Relaxed surfaces of TiNbO4 (P21)

Miller indices refer to the conventional cell with roughly a = 4.9 Å, b = 5.0 Å, c = 5.1 Å, beta = 99.5°. A slab's termination, or an adsorbate's site, needn't be the most stable one. Unless it was free, the lattice is the bulk crystal's, which may come from another functional.

A (11-1) slab (6 Nb, 24 O and 6 Ti atoms, net moment 4 μB), relaxed in RPBE with the first 18 atoms held:
36
Lattice="6.4849 0 0 3.0847 6.3947 0 0 0 23.4078" pbc="T T F"
O 5.083 1.437 6.145
O 2.3 0.608 6.552
O 6.705 3.907 6.645
Ti 6.685 1.434 7.007
O 3.268 5.877 7.075
O 3.89 3.576 7.216
Nb 5.255 5.145 7.314
Ti 8.437 4.419 7.549
Nb 3.751 1.629 7.631
O 7.146 5.893 8.06
O 1.853 2.497 8.187
O 5.631 1.745 8.538
O 5.022 5.349 9.252
O 2.351 4.659 9.559
O 3.502 1.279 9.79
Ti 6.873 5.491 10.07
O 6.726 3.564 10.342
Nb 2.107 2.747 10.377
Ti 5.438 1.997 10.537
O 0.835 1.15 10.573
Nb 3.726 5.554 10.949
O 3.977 3.403 11.134
O 8.278 6.362 11.331
O 5.649 5.706 11.696
O 1.894 2.83 12.411
O 5.633 2.148 12.586
O 3.562 5.19 13.06
Nb 5.58 0.277 13.408
Ti 3.771 2.999 13.366
Ti 5.668 5.721 13.55
O 3.65 1.006 13.762
O 7.451 5.078 13.79
Nb 7.239 2.985 13.995
O 5.375 3.905 14.365
O 6.691 1.146 14.694
O 2.38 3.096 14.862

A (11-1) slab with H added as an adsorbate (1 H, 6 Nb, 24 O and 6 Ti atoms, net moment 2.9 μB), relaxed in RPBE with the first 18 atoms held:
37
Lattice="6.4849 0 0 3.0847 6.3947 0 0 0 23.4078" pbc="T T F"
O 5.083 1.437 6.145
O 2.3 0.608 6.552
O 6.705 3.907 6.645
Ti 6.685 1.434 7.007
O 3.268 5.877 7.075
O 3.89 3.576 7.216
Nb 5.255 5.145 7.314
Ti 8.437 4.419 7.549
Nb 3.751 1.629 7.631
O 7.146 5.893 8.06
O 1.853 2.497 8.187
O 5.631 1.745 8.538
O 5.022 5.349 9.252
O 2.351 4.659 9.559
O 3.502 1.279 9.79
Ti 6.873 5.491 10.07
O 6.726 3.564 10.342
Nb 2.107 2.747 10.377
Ti 5.439 1.997 10.539
O 0.843 1.148 10.55
Nb 3.753 5.579 10.958
O 3.979 3.394 11.149
O 8.307 6.371 11.321
O 5.619 5.731 11.677
O 1.885 2.86 12.392
O 5.726 2.152 12.533
O 3.52 5.192 13.035
Ti 3.765 2.959 13.333
Nb 5.584 0.302 13.43
O 3.702 1.038 13.563
Ti 5.68 5.638 13.647
O 7.462 5.077 13.941
Nb 7.245 2.966 13.996
O 5.34 3.849 14.304
O 6.479 1.287 14.769
O 2.434 3.023 14.809
H 1.94 0.009 15.002

A (11-1) slab with N added as an adsorbate (1 N, 6 Nb, 24 O and 6 Ti atoms, net moment 1.3 μB), relaxed in RPBE with the first 18 atoms held:
37
Lattice="6.4849 0 0 3.0847 6.3947 0 0 0 23.4078" pbc="T T F"
O 2.392 3.101 6.078
O 6.672 1.168 6.216
O 5.345 3.919 6.576
Nb 7.244 3.01 6.925
O 7.45 5.109 7.086
O 3.657 1.034 7.208
Ti 5.644 5.713 7.388
Nb 5.57 0.305 7.507
Ti 3.79 2.998 7.593
O 3.552 5.246 7.909
O 5.668 2.161 8.336
O 1.901 2.855 8.52
O 5.613 5.722 9.252
O 5.224 0.025 9.601
O 4.03 3.385 9.806
Nb 3.747 5.568 10.055
O 0.831 1.138 10.376
Ti 5.466 1.967 10.425
Nb 2.171 2.659 10.584
O 6.66 3.52 10.642
Ti 6.9 5.448 10.887
O 3.469 1.294 10.997
O 2.318 4.619 11.105
O 4.921 5.449 11.64
O 5.758 1.3 12.278
O 6.992 5.397 12.813
O 1.727 2.726 12.993
O 4.354 3.346 13.267
Nb 5.136 5.013 13.601
Ti 6.454 1.008 13.862
O 3.056 5.521 13.943
Ti 8.064 4.234 14.143
Nb 3.31 2.005 14.334
O 1.946 0.503 14.366
O 6.351 4.295 14.912
O 5.05 1.305 14.988
N 2.576 3.199 15.45

A (11-1) slab (6 Nb, 24 O and 6 Ti atoms, net moment 4.1 μB), relaxed in RPBE with the first 18 atoms held:
36
Lattice="6.4849 0 0 3.0847 6.3947 0 0 0 23.4078" pbc="T T F"
O 2.392 3.101 6.078
O 6.672 1.168 6.216
O 5.345 3.919 6.576
Nb 7.244 3.01 6.925
O 7.45 5.109 7.086
O 3.657 1.034 7.208
Ti 5.644 5.713 7.388
Nb 5.57 0.305 7.507
Ti 3.79 2.998 7.593
O 3.552 5.246 7.909
O 5.668 2.161 8.336
O 1.901 2.855 8.52
O 5.613 5.722 9.252
O 5.224 0.025 9.601
O 4.03 3.385 9.806
Nb 3.747 5.568 10.055
O 0.831 1.138 10.376
Ti 5.466 1.967 10.425
Nb 2.115 2.736 10.556
O 6.75 3.558 10.624
Ti 6.923 5.525 10.865
O 3.541 1.322 11.184
O 2.382 4.685 11.414
O 5.01 5.318 11.73
O 5.658 1.737 12.402
O 1.875 2.5 12.759
O 7.161 5.903 12.884
Nb 3.783 1.633 13.332
Ti 8.458 4.43 13.381
Nb 5.259 5.147 13.626
O 3.898 3.579 13.757
Ti 6.712 1.447 13.919
O 3.283 5.881 13.895
O 6.714 3.907 14.281
O 2.324 0.611 14.385
O 5.108 1.448 14.801
